Relaxed point defects in Hg2GeSiP4 (I-4)

Each is one defect in a periodic cell, named by the atoms that it adds and removes. Nearby atoms may have rearranged, and its site needn't be the most stable one. Unless it was free, the lattice is the bulk crystal's, which may come from another functional.

One interstitial P atom (Ge6Hg12P25Si6, charge +2, atomic moments summing to 0.5 μB), loosely relaxed in r2SCAN:
49
Lattice="2.8454 -8.5362 -5.3742 2.8454 8.5362 -5.3742 8.5362 -2.8454 5.3742" pbc="T T T"
Hg 5.677 -0.169 -10.594
Hg 6.827 -2.731 -7.945
P 3.904 -4.441 -6.773
P 4.215 1.252 -6.746
P 7.415 -0.943 -6.534
Ge 5.646 -5.618 -5.489
Ge 5.625 0.032 -5.369
Hg 8.658 -2.976 -5.21
P 4.655 4.052 -4.179
P 4.437 -7.087 -4.071
P 6.848 -4.227 -4.043
P 10.189 -1.452 -3.973
P 4.44 -1.43 -4.001
P 6.921 1.42 -4.021
P 12.388 -4.317 -3.898
Si 5.739 -8.39 -2.751
Hg 2.824 -5.661 -2.71
Hg 8.56 -5.64 -2.717
Si 5.669 -2.831 -2.739
Hg 2.748 -0.009 -2.669
Hg 8.523 -0.029 -2.688
Si 5.738 2.764 -2.712
Si 11.319 2.837 -2.712
Si 11.307 -2.802 -2.577
P 4.23 1.661 -1.454
P 7.136 -7.253 -1.418
P 4.339 -4.078 -1.436
P 9.899 -4.012 -1.352
P 1.337 -1.671 -1.376
P 7.014 -1.611 -1.403
P 9.96 1.619 -1.403
P 7.043 4.043 -1.433
P 9.941 -9.869 -1.292
Ge 2.903 -2.851 -0.11
Hg 5.577 -0.004 -0.082
Ge 8.415 2.77 -0.077
Ge 8.506 -8.541 -0.033
Hg 5.7 -5.71 -0.009
Ge 8.425 -2.829 -0.004
Hg 11.263 -0.033 0.007
Hg 11.237 -5.564 0.135
P 7.191 1.339 1.335
P 9.682 -7.089 1.381
P 7.262 -4.298 1.382
P 4.004 -1.362 1.351
P 9.648 -1.406 1.385
P 10.222 2.205 2.103
Hg 5.63 -2.808 2.645
Si 8.33 -0.109 2.665

One interstitial Hg atom (Ge6Hg13P24Si6, charge +2), loosely relaxed in r2SCAN:
49
Lattice="2.8454 -8.5362 -5.3742 2.8454 8.5362 -5.3742 8.5362 -2.8454 5.3742" pbc="T T T"
Hg 6.997 -2.72 -8.03
Hg 4.24 -2.948 -7.924
P 4.172 1.266 -6.789
P 3.882 -4.772 -6.482
P 7.382 -0.949 -6.531
Ge 5.725 -5.734 -5.415
Ge 5.579 0.035 -5.41
Hg 8.54 2.795 -5.391
Hg 8.638 -2.938 -5.207
P 12.404 -4.07 -4.163
P 4.551 4.058 -4.211
P 6.876 1.42 -4.059
P 4.501 -7.131 -4.001
P 6.886 -4.258 -4.035
P 4.468 -1.465 -4.028
P 10.113 -1.35 -3.993
Si 5.679 2.757 -2.753
Si 5.774 -8.445 -2.722
Hg 2.842 -5.686 -2.701
Hg 8.59 -5.661 -2.709
Si 5.691 -2.861 -2.748
Si 11.288 -2.741 -2.714
Hg 2.798 -0.029 -2.7
Hg 8.444 0.019 -2.685
Si 11.309 2.826 -2.717
Hg 8.45 5.638 -2.729
P 9.899 -9.897 -1.38
P 7.159 -7.262 -1.426
P 4.35 -4.092 -1.446
P 9.958 -4.006 -1.412
P 1.359 -1.688 -1.418
P 7.032 -1.641 -1.413
P 4.274 1.59 -1.444
P 9.914 1.646 -1.411
P 6.976 4.031 -1.442
Ge 8.523 -8.547 -0.058
Ge 2.891 -2.881 -0.138
Ge 8.416 2.825 -0.097
Ge 8.457 -2.865 -0.041
Hg 0.121 -0.016 -0.011
Hg 5.652 -0.028 -0.019
Hg 11.182 -0.029 -0.039
Hg 11.175 -5.548 0.197
P 7.275 -4.322 1.349
P 4.014 -1.406 1.347
P 9.677 -7.121 1.403
P 9.676 -1.457 1.364
P 7.285 1.342 1.36
Si 8.396 -0.16 2.664

One interstitial Hg atom (Ge6Hg13P24Si6, charge +1, atomic moments summing to 0.4 μB), relaxed in r2SCAN:
49
Lattice="2.8454 -8.5362 -5.3742 2.8454 8.5362 -5.3742 8.5362 -2.8454 5.3742" pbc="T T T"
Hg 6.95 -2.687 -8.012
Hg 4.275 -2.997 -7.874
P 4.15 1.282 -6.765
P 7.448 -0.932 -6.5
P 3.794 -4.804 -6.41
Ge 5.71 -5.725 -5.418
Ge 5.579 0.022 -5.43
Hg 8.541 2.789 -5.413
Hg 2.921 8.47 -5.341
Hg 8.636 -2.953 -5.245
P 4.575 4.087 -4.205
P 12.369 -4.099 -4.111
P 6.867 1.426 -4.075
P 4.516 -7.169 -4.005
P 6.9 -4.267 -4.027
P 4.463 -1.46 -4.01
P 10.105 -1.361 -4.003
Si 5.702 -2.862 -2.762
Si 5.684 2.766 -2.773
Si 5.804 -8.476 -2.735
Hg 2.852 -5.72 -2.716
Hg 8.626 -5.661 -2.703
Si 11.28 -2.722 -2.707
Hg 2.804 -0.009 -2.679
Hg 8.457 0.04 -2.725
Si 11.312 2.824 -2.714
Hg 8.443 5.645 -2.745
P 4.358 -4.094 -1.472
P 6.983 4.029 -1.454
P 9.895 -9.914 -1.374
P 7.179 -7.268 -1.436
P 9.953 -3.982 -1.398
P 1.36 -1.687 -1.415
P 7.05 -1.64 -1.435
P 4.282 1.618 -1.446
P 9.91 1.657 -1.4
Ge 2.912 -2.883 -0.153
Ge 8.525 -8.556 -0.056
Hg 5.657 -0.031 -0.084
Ge 8.4 2.824 -0.097
Ge 8.449 -2.846 -0.034
Hg 11.182 0.008 -0.006
Hg 11.162 -5.526 0.191
P 7.277 -4.325 1.346
P 4.046 -1.398 1.3
P 7.265 1.329 1.331
P 9.678 -7.123 1.412
P 9.666 -1.436 1.378
Si 8.371 -0.146 2.674

One interstitial Si atom (Ge6Hg12P24Si7, charge +4), loosely relaxed in r2SCAN:
49
Lattice="2.8454 -8.5362 -5.3742 2.8454 8.5362 -5.3742 8.5362 -2.8454 5.3742" pbc="T T T"
Hg 6.169 -2.883 -8.113
P 4.281 -4.52 -7.006
P 7.223 -1.16 -6.755
P 4.244 1.223 -6.802
Ge 5.699 0.022 -5.452
Ge 5.721 -5.635 -5.352
Hg 8.672 -2.821 -5.449
Hg 8.555 2.781 -5.362
Hg 2.899 -2.861 -4.982
P 4.553 4.09 -4.154
P 6.908 -4.079 -4.127
P 10.186 -1.4 -4.06
P 4.513 -7.087 -3.975
P 4.562 -1.393 -3.99
P 6.911 1.411 -4.031
P 12.529 -4.359 -3.923
Si 5.727 -8.543 -2.758
Si 11.397 -2.749 -2.788
Hg 8.138 -5.652 -2.702
Si 5.734 -2.829 -2.68
Hg 8.522 -0.006 -2.736
Si 5.719 2.799 -2.742
Si 11.393 2.792 -2.712
Hg 2.869 -5.667 -2.642
Hg 2.871 -0.038 -2.641
Si 11.408 -5.729 -2.473
P 10.004 -4.099 -1.601
P 10.055 -9.869 -1.374
P 7.086 -7.401 -1.376
P 4.394 -4.096 -1.405
P 1.445 -1.737 -1.404
P 7.157 -1.646 -1.365
P 10.03 1.553 -1.436
P 4.279 1.684 -1.395
P 7.083 4.032 -1.444
Hg 5.5 -0.115 -0.172
Ge 8.559 2.792 -0.172
Ge 8.604 -8.586 -0.084
Ge 2.925 -2.922 -0.052
Hg 0.314 0.032 -0.139
Ge 8.5 -2.958 0.034
Hg 11.335 -0.077 -0.046
P 9.812 -1.532 1.309
P 9.736 -7.149 1.355
P 7.316 -4.384 1.381
P 4.066 -1.456 1.38
P 7.442 1.419 1.468
Si 8.574 -0.211 2.598
Hg 5.724 -2.869 2.672

One interstitial Si atom (Ge6Hg12P24Si7, charge +3, atomic moments summing to 0.5 μB), loosely relaxed in r2SCAN:
49
Lattice="2.8454 -8.5362 -5.3742 2.8454 8.5362 -5.3742 8.5362 -2.8454 5.3742" pbc="T T T"
Hg 6.047 -2.901 -8.081
P 4.204 -4.47 -6.9
P 7.214 -1.189 -6.756
P 4.252 1.213 -6.796
Ge 5.729 -5.667 -5.375
Hg 8.64 -2.849 -5.417
Ge 5.704 0.001 -5.446
Hg 8.564 2.795 -5.352
Hg 2.905 -2.881 -4.982
P 6.914 -4.139 -4.084
P 4.535 4.126 -4.129
P 4.518 -7.121 -3.996
P 12.557 -4.302 -4.031
P 4.564 -1.405 -3.974
P 10.187 -1.433 -4.047
P 6.91 1.416 -4.039
Si 11.409 -2.781 -2.77
Si 5.712 2.803 -2.753
Si 5.722 -8.556 -2.747
Hg 8.245 -5.653 -2.654
Si 5.738 -2.834 -2.677
Hg 2.862 -0.014 -2.665
Hg 8.529 -0.016 -2.746
Hg 2.899 -5.698 -2.647
Si 11.411 -5.718 -2.589
P 10.095 -4.14 -1.496
P 10.043 1.559 -1.456
P 7.073 4.044 -1.464
P 10.047 -9.85 -1.377
P 7.082 -7.396 -1.373
P 4.387 -4.092 -1.399
P 1.447 -1.723 -1.424
P 7.144 -1.63 -1.361
P 4.293 1.668 -1.408
Ge 8.56 2.799 -0.216
Ge 8.588 -8.588 -0.069
Ge 2.913 -2.905 -0.057
Hg 5.558 -0.064 -0.127
Hg 0.241 -0.012 -0.107
Ge 8.51 -2.925 0.001
Hg 11.354 -0.065 -0.034
P 9.79 -1.497 1.316
P 9.738 -7.165 1.377
P 7.333 -4.359 1.371
P 4.067 -1.439 1.362
P 7.415 1.382 1.373
Si 8.556 -5.736 2.646
Si 8.567 -0.164 2.617
Hg 5.723 -2.85 2.662

One interstitial Ge atom (Ge7Hg12P24Si6, charge +4), loosely relaxed in r2SCAN:
49
Lattice="2.8454 -8.5362 -5.3742 2.8454 8.5362 -5.3742 8.5362 -2.8454 5.3742" pbc="T T T"
Hg 5.689 -2.852 -8.104
Si 8.378 -0.049 -8.063
Hg 5.67 2.777 -8.087
P 4.325 -4.436 -6.679
P 7.069 -1.245 -6.736
P 4.236 1.234 -6.747
Hg 8.512 -2.765 -5.365
Ge 5.661 0.007 -5.392
Hg 2.89 2.879 -5.391
Ge 5.694 -5.724 -5.342
Hg 2.917 -2.888 -5.266
Ge 11.371 -0.036 -5.278
Hg 2.883 8.243 -5.259
P 4.404 -7.194 -4.067
P 6.934 1.443 -4.054
P 12.493 -4.299 -3.971
P 6.878 -4.212 -4.04
P 10.149 -1.484 -3.966
P 4.491 -1.416 -3.968
P 4.513 4.278 -4.023
Ge 8.551 -8.603 -3.047
Si 5.711 2.847 -2.763
Si 5.689 -2.842 -2.727
Si 11.385 -2.825 -2.655
Hg 2.81 0.01 -2.727
Hg 8.547 0.037 -2.723
Si 11.411 2.776 -2.663
Hg 8.559 5.228 -2.685
Hg 8.59 -5.246 -2.648
P 9.951 -9.714 -1.462
P 7.158 -7.445 -1.544
P 4.319 -4.108 -1.489
P 4.252 1.694 -1.451
P 1.44 -1.665 -1.426
P 7.173 -1.719 -1.425
P 9.98 1.606 -1.375
P 6.956 4.017 -1.296
P 10.123 -4.003 -1.218
Hg 5.679 -0.034 -0.564
Ge 2.889 -2.928 -0.12
Ge 8.496 2.819 -0.064
Hg 5.64 -5.529 0.086
Ge 8.618 -2.784 0.056
P 7.458 -4.36 1.323
P 9.759 -7.101 1.378
P 9.799 -1.305 1.396
P 3.994 -1.507 1.521
P 7.377 1.474 1.603
Si 8.687 0.039 2.784

One interstitial Ge atom (Ge7Hg12P24Si6, charge +2), loosely relaxed in r2SCAN:
49
Lattice="2.8454 -8.5362 -5.3742 2.8454 8.5362 -5.3742 8.5362 -2.8454 5.3742" pbc="T T T"
Hg 5.682 -0.082 -10.648
Hg 6.831 -2.662 -7.847
P 4.26 1.209 -6.828
P 4.08 -4.522 -6.739
P 7.433 -0.894 -6.434
Ge 5.659 -5.681 -5.416
Ge 11.341 0.001 -5.392
Hg 8.526 2.832 -5.372
Ge 5.599 0.047 -5.336
Hg 8.639 -2.979 -5.113
P 4.458 4.092 -4.122
P 4.43 -7.097 -4.02
P 12.496 -4.277 -3.973
P 6.822 -4.243 -3.979
P 4.431 -1.442 -3.988
P 6.838 1.5 -4.005
P 10.176 -1.421 -3.937
Si 5.724 -8.383 -2.706
Hg 2.83 -5.598 -2.732
Hg 8.573 -5.642 -2.691
Si 11.342 -2.85 -2.664
Si 5.638 -2.832 -2.688
Hg 2.789 0.012 -2.672
Hg 8.435 0.005 -2.714
Si 5.643 2.805 -2.664
P 9.922 1.654 -1.457
P 7.134 -7.238 -1.398
P 4.282 -4.055 -1.368
P 9.96 -4.029 -1.359
P 1.319 -1.634 -1.403
P 7.031 -1.631 -1.387
P 4.261 1.614 -1.367
P 6.986 4.097 -1.427
P 9.915 -9.844 -1.313
Hg 11.166 -0.222 -0.265
Ge 2.807 -2.813 -0.074
Ge 8.425 2.873 -0.101
Hg 11.342 -5.634 0.031
Ge 8.456 -2.864 -0.015
Hg 5.666 -0.025 0.005
P 9.698 -7.061 1.342
P 7.252 -4.291 1.375
P 9.649 -1.428 1.395
P 3.966 -1.348 1.374
P 7.282 1.385 1.374
Ge 10.331 1.859 1.742
Si 8.482 -5.688 2.632
Hg 5.614 -2.796 2.64
Si 8.387 -0.1 2.721

One interstitial Ge atom (Ge7Hg12P24Si6, charge +3, atomic moments summing to 0.5 μB), relaxed in r2SCAN:
49
Lattice="2.8454 -8.5362 -5.3742 2.8454 8.5362 -5.3742 8.5362 -2.8454 5.3742" pbc="T T T"
Hg 5.7 -2.852 -8.096
Si 8.404 -0.036 -8.08
Hg 5.683 2.797 -8.076
P 4.239 1.218 -6.752
P 4.302 -4.447 -6.717
P 7.098 -1.246 -6.743
Ge 5.694 -5.713 -5.373
Hg 8.524 -2.798 -5.365
Ge 5.674 -0.003 -5.393
Hg 2.88 2.857 -5.393
Hg 2.906 -2.892 -5.301
Ge 11.368 -0.029 -5.25
Hg 2.878 8.332 -5.289
P 4.429 -7.17 -4.054
P 12.535 -4.275 -3.977
P 6.882 -4.228 -4.034
P 4.502 -1.446 -3.984
P 6.92 1.446 -4.034
P 4.493 4.244 -4.023
P 10.14 -1.491 -3.948
Ge 8.547 -8.562 -2.932
Hg 8.571 -5.398 -2.659
Si 5.694 -2.86 -2.718
Si 11.387 -2.844 -2.663
Hg 2.836 -0.014 -2.732
Hg 8.539 0.042 -2.704
Si 5.705 2.845 -2.748
Si 11.402 2.803 -2.67
Hg 8.552 5.403 -2.704
P 10.012 -9.725 -1.382
P 7.069 -7.389 -1.417
P 4.317 -4.096 -1.448
P 1.427 -1.653 -1.411
P 7.152 -1.702 -1.425
P 9.993 1.618 -1.377
P 4.269 1.676 -1.447
P 10.092 -4.04 -1.272
P 7.002 4.037 -1.336
Hg 5.656 -0.049 -0.449
Ge 2.854 -2.926 -0.092
Ge 8.529 2.855 -0.06
Ge 8.596 -2.823 0.024
Hg 5.659 -5.589 0.061
P 7.417 -4.342 1.34
P 9.765 -7.085 1.397
P 4.008 -1.425 1.403
P 9.797 -1.36 1.376
P 7.389 1.413 1.479
Si 8.676 0.012 2.727

One interstitial Ge atom (Ge7Hg12P24Si6, charge +1, atomic moments summing to 0.5 μB), loosely relaxed in r2SCAN:
49
Lattice="2.8454 -8.5362 -5.3742 2.8454 8.5362 -5.3742 8.5362 -2.8454 5.3742" pbc="T T T"
Hg 5.652 -0.147 -10.611
Hg 6.773 -2.693 -7.846
P 4.21 1.256 -6.769
P 3.937 -4.556 -6.661
P 7.474 -0.916 -6.461
Ge 5.631 -5.675 -5.449
Ge 5.625 0.041 -5.389
Ge 11.339 -0.01 -5.412
Hg 8.668 -3.017 -5.179
P 4.639 4.092 -4.164
P 4.44 -7.129 -4.04
P 6.836 -4.248 -4.027
P 4.452 -1.424 -4.005
P 10.147 -1.417 -3.962
P 6.889 1.446 -4.029
P 12.412 -4.248 -3.917
Si 5.741 -8.417 -2.736
Hg 2.82 -5.652 -2.733
Hg 8.575 -5.638 -2.695
Si 5.674 -2.828 -2.736
Hg 2.756 -0.006 -2.674
Hg 8.485 0.014 -2.716
Si 5.706 2.782 -2.722
Si 11.308 2.835 -2.724
Hg 8.432 5.713 -2.741
Si 11.309 -2.785 -2.635
P 7.136 -7.25 -1.423
P 4.323 -4.061 -1.445
P 9.93 -4 -1.36
P 1.326 -1.662 -1.387
P 7.028 -1.613 -1.404
P 4.242 1.648 -1.44
P 9.933 1.645 -1.414
P 7.022 4.04 -1.444
P 9.896 -9.896 -1.315
Ge 2.888 -2.838 -0.111
Hg 5.637 0.022 -0.058
Ge 8.428 2.837 -0.05
Hg 5.682 -5.703 -0.023
Ge 8.438 -2.838 -0.012
Hg 11.263 -0.043 -0.041
Hg 11.285 -5.578 0.088
P 4.009 -1.349 1.327
P 9.677 -7.076 1.358
P 7.256 -4.297 1.369
P 9.64 -1.409 1.388
P 7.245 1.361 1.371
Ge 10.297 2.02 1.981
Si 8.347 -0.12 2.72

P in place of one Hg atom (Ge6Hg11P25Si6, charge +3), relaxed in r2SCAN:
48
Lattice="2.8454 -8.5362 -5.3742 2.8454 8.5362 -5.3742 8.5362 -2.8454 5.3742" pbc="T T T"
Hg 5.766 -2.83 -8.053
Si 8.486 -0.099 -8.051
Hg 5.625 2.877 -8.039
P 4.223 -4.438 -6.798
P 7.146 -1.258 -6.672
P 4.252 1.224 -6.738
Ge 5.647 -5.697 -5.48
Hg 2.846 -2.835 -5.37
Ge 5.665 -0.013 -5.362
Hg 2.874 2.856 -5.372
Hg 8.514 -2.959 -5.319
Ge 11.331 -0.023 -5.309
Hg 8.515 2.826 -5.341
Ge 5.69 5.722 -5.315
P 4.299 -7.266 -4.111
P 12.765 -4.121 -4.11
P 6.792 -4.316 -3.969
P 4.434 -1.458 -3.981
P 10.123 -1.483 -3.983
P 6.882 1.451 -4.007
P 4.482 4.233 -3.997
Hg 8.51 -5.671 -2.663
Si 5.645 -2.849 -2.695
Si 11.435 -2.775 -2.716
Hg 8.482 -0.001 -2.691
Hg 2.878 0.076 -2.694
Si 5.697 2.839 -2.695
Si 11.3 2.892 -2.713
Hg 8.557 5.635 -2.687
P 10.063 -4.079 -1.459
P 7.069 -7.354 -1.417
P 4.241 -4.032 -1.387
P 7.06 -1.647 -1.393
P 4.34 1.623 -1.352
P 10.017 1.597 -1.419
P 7.086 4.044 -1.366
P 10.122 -9.891 -1.271
P 1.277 -1.458 -1.29
Ge 8.581 -2.846 -0.097
Ge 8.593 2.816 -0.076
P 0.007 0.006 -0.006
Hg 5.786 0.03 0.038
P 7.33 -4.272 1.294
P 9.778 -1.406 1.313
P 9.732 -7.032 1.375
P 4.105 -1.372 1.405
P 7.387 1.426 1.444
Si 8.631 -0.042 2.654

P in place of one Hg atom (Ge6Hg11P25Si6, charge +1), loosely relaxed in r2SCAN:
48
Lattice="2.8454 -8.5362 -5.3742 2.8454 8.5362 -5.3742 8.5362 -2.8454 5.3742" pbc="T T T"
Hg 5.655 -2.841 -7.987
P 4.415 1.404 -6.906
P 4.215 -4.502 -6.692
P 7.215 -1.246 -6.746
Ge 5.786 0.051 -5.446
Hg 8.471 2.806 -5.439
Hg 2.875 2.873 -5.399
Ge 5.578 5.625 -5.437
Ge 5.687 -5.736 -5.335
Hg 8.566 -2.879 -5.34
Hg 2.93 -8.452 -5.241
P 4.468 -1.411 -4.085
P 6.913 -4.265 -4.001
P 12.611 -4.228 -3.997
P 10.177 -1.439 -3.997
P 6.891 1.479 -3.976
P 4.437 4.229 -3.955
P 4.58 -7.183 -3.787
P 2.827 -5.676 -2.956
Si 5.622 -2.893 -2.817
Si 5.832 -8.658 -2.677
Si 11.449 -2.783 -2.747
Hg 2.819 0.005 -2.714
Hg 8.492 -0.021 -2.679
Si 5.663 2.845 -2.66
Si 11.253 2.932 -2.66
Hg 8.608 -5.653 -2.639
P 4.095 -4.236 -1.582
P 7.14 -7.348 -1.36
P 6.976 -1.712 -1.416
P 1.324 -1.579 -1.367
P 4.284 1.598 -1.365
P 9.945 1.643 -1.366
P 7.079 4.055 -1.371
P 10.035 -9.772 -1.336
P 10.102 -3.977 -1.348
Ge 8.519 -2.836 -0.052
Ge 8.592 -8.523 0.046
Hg 5.734 0.007 0.009
Ge 8.514 2.845 0.016
Hg 11.33 -5.748 0.076
P 7.263 -4.296 1.297
P 4.093 -1.482 1.29
P 9.736 -1.377 1.326
P 7.332 1.382 1.408
P 9.696 -7.021 1.567
Hg 5.714 -2.841 2.671
Si 8.551 -0.015 2.7

P in place of one Hg atom (Ge6Hg11P25Si6, charge +2, atomic moments summing to 0.5 μB), relaxed in r2SCAN:
48
Lattice="2.8454 -8.5362 -5.3742 2.8454 8.5362 -5.3742 8.5362 -2.8454 5.3742" pbc="T T T"
Hg 5.708 0.041 -10.687
Hg 5.674 -2.823 -8.008
Si 8.607 -0.052 -8.017
P 4.381 1.394 -6.869
P 4.219 -4.484 -6.74
P 7.195 -1.231 -6.728
Ge 5.68 -5.681 -5.37
Hg 8.562 -2.885 -5.353
Ge 5.773 0.047 -5.413
Hg 8.5 2.797 -5.377
Hg 2.854 2.885 -5.373
Ge 5.579 5.642 -5.397
Hg 2.852 -2.876 -5.34
P 4.461 -1.405 -4.056
P 6.912 -4.259 -3.999
P 12.612 -4.236 -4.006
P 10.163 -1.443 -4.004
P 6.883 1.478 -3.958
P 4.436 4.226 -3.95
P 4.482 -7.135 -3.871
P 2.842 -5.679 -2.81
Si 5.634 -2.885 -2.808
Si 11.44 -2.791 -2.766
Hg 8.626 -5.651 -2.666
Hg 2.825 0.026 -2.697
Hg 8.475 -0.037 -2.677
Si 5.653 2.844 -2.65
Si 11.323 2.867 -2.647
P 4.136 -4.221 -1.52
P 10.027 -9.778 -1.39
P 7.139 -7.312 -1.364
P 10.106 -3.983 -1.357
P 6.974 -1.722 -1.389
P 1.351 -1.596 -1.372
P 9.956 1.617 -1.382
P 7.077 4.059 -1.382
P 4.28 1.6 -1.344
Ge 8.576 -8.574 -0.001
Ge 8.533 -2.85 -0.047
Hg 5.728 -0.003 0.025
Ge 8.527 2.846 -0.009
P 7.324 -4.334 1.32
P 4.042 -1.417 1.322
P 9.744 -1.387 1.329
P 7.34 1.387 1.38
P 9.781 -7.095 1.489
Hg 5.696 -2.857 2.666
Si 8.554 -0.008 2.669

Hg in place of one P atom (Ge6Hg13P23Si6, charge +1), relaxed in r2SCAN:
48
Lattice="2.8454 -8.5362 -5.3742 2.8454 8.5362 -5.3742 8.5362 -2.8454 5.3742" pbc="T T T"
Hg 5.562 -3.014 -8.185
Si 8.492 -0.094 -8.105
Hg 5.606 2.796 -8.005
P 7.121 -1.428 -6.952
P 4.168 -4.5 -6.707
P 4.172 1.114 -6.75
Ge 5.747 -0.193 -5.595
Ge 11.376 -0.046 -5.351
Ge 5.678 5.659 -5.361
Hg 2.871 8.483 -5.352
Ge 5.618 -5.719 -5.337
Hg 8.366 -2.763 -5.251
Hg 2.843 2.745 -5.302
P 4.483 -1.488 -4.055
P 6.844 -4.278 -3.955
P 12.568 -4.244 -3.983
P 10.159 -1.51 -4.001
Hg 6.706 1.428 -3.955
P 4.516 4.163 -3.996
P 4.436 -7.179 -3.947
Hg 8.502 -5.727 -2.661
Si 5.649 -2.858 -2.707
Si 11.326 -2.904 -2.678
Hg 2.93 0.016 -2.704
Hg 8.478 5.732 -2.632
Hg 8.835 -0.118 -2.418
Si 5.717 3.049 -2.425
P 7.045 -7.453 -1.38
P 4.285 -4.097 -1.361
P 1.43 -1.633 -1.39
P 7.037 -1.609 -1.395
P 9.992 -9.783 -1.33
P 9.938 -4.09 -1.345
P 4.291 1.706 -1.33
P 10.018 1.709 -1.282
P 7.067 4.239 -1.165
Hg 6.002 -5.564 -0.209
Ge 8.503 -2.823 0.009
Hg 5.667 0.025 -0.013
Hg 11.317 -5.72 0.058
Ge 8.478 2.873 0.056
P 4.065 -1.403 1.338
P 9.691 -7.099 1.412
P 9.706 -1.401 1.435
P 7.296 1.367 1.403
P 7.304 -4.25 1.453
Si 8.538 -5.675 2.705
Si 8.492 -0.019 2.728

Hg in place of one P atom (Ge6Hg13P23Si6, charge +3), relaxed in r2SCAN:
48
Lattice="2.8454 -8.5362 -5.3742 2.8454 8.5362 -5.3742 8.5362 -2.8454 5.3742" pbc="T T T"
Hg 5.554 -2.952 -8.151
P 7.193 -1.368 -6.898
P 4.248 1.181 -6.78
P 4.203 -4.49 -6.724
Ge 5.64 -0.271 -5.602
Ge 5.65 -5.699 -5.354
Hg 8.48 -2.777 -5.251
Hg 2.858 2.76 -5.331
P 4.454 -7.15 -3.984
P 6.891 -4.257 -3.998
P 12.597 -4.212 -4.036
P 4.47 -1.487 -4.039
P 10.217 -1.494 -4.014
Hg 6.841 1.452 -3.996
P 4.506 4.221 -4.033
Si 5.675 -8.564 -2.744
Hg 2.817 -5.675 -2.701
Hg 8.538 -5.7 -2.692
Si 5.689 -2.857 -2.717
Si 11.378 -2.898 -2.666
Hg 2.866 0.018 -2.724
Hg 8.829 -0.151 -2.422
Si 5.572 3.11 -2.434
P 10.019 -9.772 -1.364
P 7.083 -7.414 -1.399
P 4.314 -4.087 -1.377
P 9.955 -4.056 -1.368
P 1.425 -1.625 -1.408
P 7.044 -1.59 -1.403
P 4.288 1.658 -1.37
P 10.035 1.691 -1.334
P 7.103 4.164 -1.285
Hg 6.034 -5.541 -0.24
Ge 8.571 -8.563 -0.01
Hg 11.296 -5.708 -0.021
Ge 2.865 -2.828 -0.024
Ge 8.521 -2.801 -0.007
Hg 0.058 -0.018 -0.016
Hg 5.681 0.031 -0.001
Ge 8.514 2.844 0.044
P 4.07 -1.377 1.339
P 9.715 -7.085 1.382
P 7.32 -4.232 1.43
P 9.727 -1.379 1.397
P 7.305 1.379 1.385
Si 8.55 -5.667 2.672
Hg 5.663 -2.774 2.706
Si 8.512 -0.002 2.697

Hg in place of one P atom (Ge6Hg13P23Si6, charge -1), loosely relaxed in r2SCAN:
48
Lattice="2.8454 -8.5362 -5.3742 2.8454 8.5362 -5.3742 8.5362 -2.8454 5.3742" pbc="T T T"
Hg 5.643 -2.948 -8.171
Si 8.532 -0.06 -8.099
Hg 5.657 2.879 -7.939
P 7.098 -1.303 -6.903
P 4.165 1.156 -6.784
P 4.172 -4.47 -6.743
Ge 5.682 -0.09 -5.491
Hg 2.899 2.848 -5.359
Ge 5.724 5.632 -5.382
Ge 5.56 -5.693 -5.303
Hg 8.368 -2.765 -5.342
Hg 8.783 2.658 -5.29
P 4.425 -1.509 -4.059
P 10.186 -1.504 -4.096
P 6.812 -4.22 -3.98
P 12.594 -4.232 -4.018
P 4.543 4.181 -3.986
P 4.415 -7.167 -3.914
Hg 6.826 1.501 -3.944
Hg 8.53 -5.622 -2.738
Si 11.36 -2.852 -2.747
Si 5.619 -2.838 -2.693
Hg 2.938 0.044 -2.715
Hg 8.507 5.656 -2.697
Hg 8.875 -0.036 -2.582
Si 5.647 2.914 -2.422
P 7.169 -7.407 -1.515
P 7.077 -1.548 -1.47
P 10.043 -9.803 -1.404
P 9.982 -4.031 -1.403
P 1.465 -1.657 -1.414
P 4.404 -4.129 -1.283
P 4.213 1.704 -1.252
P 10.059 1.742 -1.343
P 7.036 4.188 -1.23
Ge 8.567 -8.578 -0.076
Hg 11.298 -5.725 0.03
Ge 8.554 -2.763 -0.048
Hg 0.076 -0.049 -0.013
Hg 5.691 0.014 -0.01
Ge 8.513 2.889 0.002
P 7.385 -4.22 1.337
P 4.061 -1.408 1.333
P 9.699 -7.119 1.385
P 9.771 -1.349 1.367
P 7.336 1.4 1.36
Si 8.568 -5.637 2.64
Si 8.531 -0.002 2.668

Hg in place of one P atom (Ge6Hg13P23Si6, charge -3), relaxed in r2SCAN:
48
Lattice="2.8454 -8.5362 -5.3742 2.8454 8.5362 -5.3742 8.5362 -2.8454 5.3742" pbc="T T T"
Hg 5.623 -2.999 -8.141
Si 8.585 -0.063 -8.055
P 7.107 -1.314 -6.922
P 4.205 1.148 -6.847
P 4.06 -4.438 -6.724
Ge 5.629 -0.127 -5.526
Ge 5.495 -5.642 -5.311
Hg 8.36 -2.807 -5.349
Ge 5.79 5.632 -5.326
Hg 2.923 8.471 -5.336
Hg 2.965 2.584 -5.167
Hg 8.725 2.48 -4.791
P 4.242 -1.532 -4.213
P 10.212 -1.565 -4.123
P 12.572 -4.278 -4.003
P 6.736 -4.17 -3.978
P 4.546 4.188 -3.962
P 4.453 -7.182 -3.888
Hg 6.681 1.073 -3.634
Si 5.535 -2.67 -2.788
Hg 8.45 -5.642 -2.694
Si 11.343 -2.894 -2.739
Hg 2.874 0.04 -2.727
Hg 9.149 0.154 -2.738
Hg 8.636 5.53 -2.71
Hg 2.97 -5.592 -2.476
Si 11.428 2.773 -2.515
Si 5.64 2.894 -2.477
P 6.928 -1.11 -1.934
P 10.057 -9.811 -1.385
P 7.108 -7.369 -1.381
P 9.827 -3.916 -1.448
P 1.512 -1.68 -1.324
P 4.133 1.769 -1.281
P 4.545 -4.041 -1.213
P 7.039 4.131 -1.246
P 10.167 1.627 -1.058
Ge 8.141 -2.68 -0.174
Hg 5.614 0.006 -0.078
Ge 8.596 -8.595 -0.047
Hg 11.014 -5.665 -0.045
Ge 8.487 2.822 0.031
P 9.622 -1.457 1.344
P 4.142 -1.431 1.413
P 7.26 1.369 1.38
P 9.729 -7.186 1.488
P 7.556 -4.383 1.497
Si 8.521 -0.027 2.646
